Relaxed point defects in CdSnO3 (Pnma)

Each is one defect in a periodic cell, named by the atoms that it adds and removes. Nearby atoms may have rearranged, and its site needn't be the most stable one. Unless it was free, the lattice is the bulk crystal's, which may come from another functional.

O in place of one Sn atom (Cd16O49Sn15, charge -5, atomic moments summing to 0.9 μB), loosely relaxed in r2SCAN:
80
Lattice="0 0 10.9517 -5.6 -7.9045 5.4759 5.6 -7.9045 5.4759" pbc="T T T"
O 0.152 -2.148 3.297
O 1.74 -4.474 3.87
O -1.16 -4.549 4.358
Cd -0.192 -1.852 5.386
Cd 0.15 -5.899 5.502
Sn -2.811 -4 5.452
O -3.036 -5.965 6.006
O 2.247 -6.003 5.998
O -4.411 -8.379 6.408
O 0.976 -8.388 6.473
O 1.145 -3.474 6.591
O 3.799 -8.381 7.04
O -1.639 -3.569 7.114
O -1.707 -8.384 7.176
O -0.368 -5.973 7.7
Cd 2.684 -9.911 8.196
Cd -3.393 -9.504 8.214
Sn 0 -7.949 8.224
Cd -2.713 -5.921 8.23
Sn 0.03 -3.977 8.252
Cd 3.473 -6.551 8.352
O 0.34 -9.926 8.765
O 0.233 -1.998 8.927
O 1.756 -12.283 9.192
O 1.712 -7.533 9.302
O 1.714 -4.517 9.288
O -3.711 -7.492 9.383
O -1.063 -12.345 9.864
O -1.106 -4.487 9.891
O -0.912 -7.624 10.049
O 4.445 -7.584 10.095
O -2.576 -9.922 10.32
O 3.045 -9.942 10.398
Cd -0.223 -9.938 10.905
Cd 0.307 -5.92 10.863
Sn 2.817 -4.002 10.944
Sn -2.712 -7.95 11.009
Sn -2.78 -3.964 10.96
Sn -2.688 -11.941 11.084
Sn 2.775 -7.962 11.067
Cd 0.235 -14.278 11.297
Cd -0.324 -1.897 11.264
O 2.504 -5.966 11.64
O -3.075 -5.923 11.551
O 1.164 -11.371 12.036
O 1.068 -8.453 12.028
O 1.098 -3.562 11.957
O -4.472 -8.419 12.079
O -1.249 -13.138 12.409
O -1.598 -10.812 12.544
O -1.651 -3.563 12.606
O 3.876 -8.484 12.73
O -1.794 -8.127 12.794
O -0.193 -5.968 13.076
O 0.435 -13.866 13.584
Sn -0.101 -11.845 13.619
Cd -3.167 -9.805 13.634
Cd 2.533 -10.035 13.656
Sn 0.01 -7.949 13.701
Sn 5.571 -7.917 13.716
Cd -2.522 -5.942 13.732
Sn 0.084 -4.035 13.706
Cd 3.104 -5.895 13.827
O 0.263 -9.89 14.334
O 1.748 -7.544 14.637
O 1.774 -12.106 14.729
O -3.89 -7.471 14.708
O 4.437 -7.389 15.337
O -1.06 -12.338 15.388
O -1.055 -7.466 15.393
O -2.473 -9.937 15.764
O 3.099 -9.897 15.825
Cd 0.348 -14.025 16.115
Sn -2.75 -7.969 16.379
Sn 2.699 -7.931 16.392
Cd -0.272 -9.998 16.512
O 1.151 -11.39 17.513
O -1.68 -11.375 18.076
O -0.267 -13.876 18.466
Sn 0.005 -11.914 19.14

Sn in place of one O atom (Cd16O47Sn17, charge -2), loosely relaxed in r2SCAN:
80
Lattice="0 0 10.9517 -5.6 -7.9045 5.4759 5.6 -7.9045 5.4759" pbc="T T T"
Sn -0.002 -0.035 2.756
O 0.253 -2.021 3.367
O 1.728 -4.429 3.75
O -1.017 -4.381 4.349
Cd 0.23 -5.951 5.373
Cd -0.217 -1.971 5.499
O 2.616 -5.927 5.984
Sn -3.479 -5.922 6.482
O 1.174 -8.369 6.558
O 1.184 -3.465 6.557
O -4.447 -8.719 6.691
O -1.493 -3.177 7.043
O -1.51 -8.622 7.061
O 3.924 -8.366 7.107
O -0.089 -5.918 7.577
Cd -3.037 -9.877 8.142
Cd 2.516 -9.86 8.093
Sn 0.012 -11.827 8.192
Sn 0 -7.914 8.195
Cd 2.92 -5.92 8.212
Sn -0.001 -3.927 8.184
Sn 0.01 -0.024 8.187
Cd -2.413 -5.924 8.725
O 0.261 -9.855 8.868
O 0.268 -1.992 8.859
O 1.827 -12.091 9.036
O 1.682 -7.421 9.276
O 1.674 -4.427 9.274
O -3.975 -7.497 9.404
O -1.137 -12.243 9.83
O -1.122 -7.416 9.883
O -1.136 -4.415 9.869
O 4.548 -7.536 9.973
O -2.544 -9.869 10.319
O 3.075 -9.772 10.257
Sn 2.856 -11.655 10.846
Sn -2.816 -11.828 10.903
Sn 2.814 -7.869 10.946
Cd 0.288 -5.913 10.882
Sn 2.808 -3.985 10.945
Cd -0.234 -13.829 10.989
Cd -0.272 -9.859 11.03
Sn -2.818 -7.931 11.005
Cd -0.288 -2.012 11.019
O 2.55 -5.929 11.533
O -3.039 -5.929 11.594
O 1.062 -3.629 11.922
O -4.526 -8.421 11.991
O 1.091 -8.266 11.954
O 1.149 -11.083 12.176
O -1.675 -11.408 12.583
O -1.628 -8.468 12.551
O -1.637 -3.403 12.558
O 3.833 -8.247 12.692
O -0.315 -5.931 13.041
O -0.52 -13.84 13.34
Cd -3.075 -9.906 13.566
Cd 2.541 -9.868 13.604
Sn 0.022 -7.902 13.644
Sn 0.032 -3.96 13.64
Sn -0.01 -11.831 13.72
Cd 3.092 -5.936 13.709
Cd -2.546 -5.922 13.844
O 0.252 -9.845 14.335
O -3.757 -7.694 14.471
O 1.694 -7.397 14.735
O 1.59 -12.3 14.919
O -1.048 -7.476 15.29
O 4.466 -7.519 15.311
O -1.076 -12.254 15.438
O -2.521 -9.986 15.736
O 3.047 -9.888 15.782
Cd 0.257 -13.841 16.334
Sn -2.787 -8.102 16.308
Sn 2.783 -7.933 16.385
Sn 2.774 -11.827 16.482
Cd -0.242 -9.867 16.475
O 1.095 -11.301 17.493
O -1.744 -11.471 18.137
O -0.22 -13.827 18.566

Sn in place of one O atom (Cd16O47Sn17, charge -1, atomic moments summing to 0.8 μB), loosely relaxed in r2SCAN:
80
Lattice="0 0 10.9517 -5.6 -7.9045 5.4759 5.6 -7.9045 5.4759" pbc="T T T"
Sn -0.003 -0.064 2.76
O 0.265 -2.026 3.383
O 1.698 -4.46 3.795
O -1.075 -4.397 4.362
Cd 0.259 -5.941 5.358
Sn 2.79 -3.944 5.45
Cd -0.226 -2.007 5.519
O 2.654 -5.927 6.039
Sn -3.31 -5.938 6.532
O 1.169 -8.36 6.56
O 1.174 -3.476 6.561
O -4.469 -8.68 6.656
O -1.531 -3.211 7.045
O -1.542 -8.607 7.051
O 3.912 -8.32 7.137
O -0.141 -5.921 7.553
Cd -3.041 -9.893 8.143
Cd 2.503 -9.828 8.083
Sn -0.007 -7.898 8.188
Sn -0.007 -3.947 8.181
Sn -0.004 -0.03 8.173
Cd 3.052 -5.924 8.259
O 0.26 -9.851 8.85
O 0.265 -1.998 8.838
Cd -2.403 -5.919 8.861
O 1.793 -12.117 9.067
O 1.662 -7.397 9.277
O 1.654 -4.454 9.28
O -3.982 -7.513 9.406
O -1.122 -12.244 9.84
O -1.117 -7.451 9.91
O 4.473 -7.405 9.865
O -1.124 -4.384 9.905
O 3.098 -9.745 10.238
O -2.544 -9.888 10.327
Sn 2.803 -11.606 10.829
Cd -0.109 -13.826 10.88
Sn 2.802 -7.851 10.935
Cd 0.288 -5.918 10.887
Sn 2.8 -4.003 10.935
Cd -0.279 -9.828 11.012
Sn -2.828 -7.954 11.022
Cd -0.287 -2.04 11.002
O -3.043 -5.929 11.575
O 2.535 -5.928 11.558
O -4.553 -8.408 11.974
O 1.1 -8.285 11.982
O 1.08 -3.602 11.961
O 1.132 -11.12 12.131
O -1.684 -11.443 12.609
O -1.643 -8.477 12.575
O -1.65 -3.389 12.586
O 3.844 -8.264 12.656
O -0.325 -5.93 13.046
O -0.241 -13.837 13.155
Cd -3.09 -9.932 13.558
Cd 2.544 -9.855 13.611
Sn -0.004 -11.8 13.72
Sn 0.012 -7.893 13.66
Cd 3.077 -5.932 13.717
Sn 0.018 -3.968 13.66
Cd -2.553 -5.922 13.828
O 0.263 -9.839 14.342
O -3.788 -7.672 14.493
O 1.686 -7.389 14.757
O 1.586 -12.273 14.923
O -1.143 -12.377 15.333
O -1.087 -7.463 15.308
O 4.484 -7.511 15.316
O -2.499 -10.012 15.718
O 3.057 -9.869 15.796
Sn -2.829 -8.146 16.289
Cd 0.257 -13.841 16.351
Sn 2.794 -7.91 16.403
Sn 2.768 -11.802 16.503
Cd -0.236 -9.834 16.485
O 1.071 -11.311 17.481
O -1.741 -11.469 18.113
O -0.234 -13.825 18.574
Sn -0.004 -11.819 19.131
